Relaxed surfaces of Ti2CN (I41/amd)

Miller indices refer to the conventional cell with roughly a = 4.3 Å, c = 8.6 Å. A slab's termination, or an adsorbate's site, needn't be the most stable one. Unless it was free, the lattice is the bulk crystal's, which may come from another functional.

A (100) slab (10 C, 10 N and 20 Ti atoms), relaxed in r2SCAN:
40
Lattice="4.271 0 0 0 8.585 0 0 0 23.2419" pbc="T T F"
C 3.203 1.081 7.316
C 1.068 7.504 7.316
N 1.068 3.231 7.368
N 3.203 5.354 7.368
Ti 1.068 1.075 7.468
Ti 3.203 3.21 7.459
Ti 1.068 5.375 7.459
Ti 3.203 7.51 7.468
N 1.068 1.068 9.46
Ti 3.203 1.084 9.524
Ti 1.068 3.236 9.541
C 3.203 3.216 9.462
Ti 3.203 5.349 9.541
C 1.068 5.369 9.462
Ti 1.068 7.501 9.524
N 3.203 7.517 9.46
Ti 1.068 1.046 11.621
C 3.203 1.078 11.621
N 1.068 3.229 11.621
Ti 3.203 3.186 11.621
Ti 1.068 5.399 11.621
N 3.203 5.356 11.621
C 1.068 7.507 11.621
Ti 3.203 7.539 11.621
Ti 3.203 1.084 13.718
Ti 1.068 3.236 13.701
Ti 3.203 5.349 13.701
Ti 1.068 7.501 13.718
N 1.068 1.068 13.782
C 3.203 3.216 13.78
C 1.068 5.369 13.78
N 3.203 7.517 13.782
Ti 1.068 1.075 15.774
Ti 3.203 3.21 15.783
Ti 1.068 5.375 15.783
Ti 3.203 7.51 15.774
C 3.203 1.081 15.926
N 1.068 3.231 15.874
N 3.203 5.354 15.874
C 1.068 7.504 15.926

A (001) slab (6 C, 6 N and 12 Ti atoms), relaxed in r2SCAN:
24
Lattice="4.271 0 0 0 4.271 0 0 0 25.4783" pbc="T T F"
C 2.135 3.203 7.333
N 0 1.068 7.397
Ti 2.135 1.068 7.474
Ti 0 3.203 7.496
C 2.135 1.068 9.508
N 0 3.203 9.499
Ti 2.135 3.203 9.54
Ti 0 1.068 9.553
Ti 2.135 1.068 11.648
C 0 1.068 11.675
Ti 0 3.203 11.682
N 2.135 3.203 11.671
Ti 0 1.068 13.797
N 2.135 1.068 13.807
C 0 3.203 13.803
Ti 2.135 3.203 13.831
Ti 2.135 1.068 15.938
Ti 0 3.203 15.925
N 0 1.068 15.98
C 2.135 3.203 15.97
Ti 0 1.068 17.982
Ti 2.135 3.203 18.005
C 2.135 1.068 18.145
N 0 3.203 18.082

A (301) slab (16 C, 16 N and 32 Ti atoms), relaxed in r2SCAN:
64
Lattice="4.271 0 0 -2.1355 13.0534 0 0 0 25.5847" pbc="T T F"
N 1.068 5.518 7.331
Ti 3.203 5.576 7.392
C -1.068 7.501 7.69
Ti 1.068 7.499 7.847
C 1.068 9.604 8.022
Ti -1.068 9.592 8.197
N -1.068 11.674 8.429
Ti 1.068 11.645 8.531
N 3.203 0.698 8.78
Ti 1.068 0.676 8.883
C 1.068 2.763 9.059
Ti 3.203 2.709 9.221
Ti 1.068 4.844 9.274
C 3.203 4.929 9.322
Ti -1.068 7.067 9.839
N 1.068 7.093 9.801
N -1.068 9.189 10.154
Ti 1.068 9.21 10.22
C 1.068 11.307 10.508
Ti -1.068 11.302 10.598
Ti 3.203 0.32 10.946
C 1.068 0.371 10.854
N 3.203 2.488 11.188
Ti 1.068 2.498 11.254
N 1.068 4.599 11.526
Ti 3.203 4.636 11.544
C -1.068 6.692 11.914
Ti 1.068 6.705 11.878
Ti -1.068 8.776 12.263
C 1.068 8.813 12.274
N -1.068 10.948 12.621
Ti 1.068 10.911 12.606
Ti 1.068 0.047 12.978
N 3.203 0.009 12.964
C 1.068 2.144 13.311
Ti 3.203 2.181 13.321
Ti 1.068 4.253 13.707
C 3.203 4.265 13.67
Ti 3.203 6.321 14.04
N 1.068 6.358 14.059
Ti 1.068 8.46 14.33
N -1.068 8.469 14.396
Ti -1.068 10.637 14.639
C 1.068 10.586 14.731
Ti 1.068 12.708 14.987
C -1.068 12.704 15.076
Ti 1.068 1.747 15.365
N 3.203 1.768 15.43
Ti 3.203 3.89 15.746
N 1.068 3.864 15.783
C 3.203 6.029 16.262
Ti 1.068 6.114 16.311
Ti -1.068 8.248 16.363
C 1.068 8.194 16.526
Ti 1.068 10.281 16.701
N -1.068 10.259 16.805
Ti -1.068 12.366 17.054
N 1.068 12.337 17.155
Ti 3.203 1.365 17.388
C 1.068 1.353 17.562
Ti 1.068 3.458 17.738
C 3.203 3.456 17.894
Ti 3.203 5.381 18.193
N 1.068 5.44 18.254
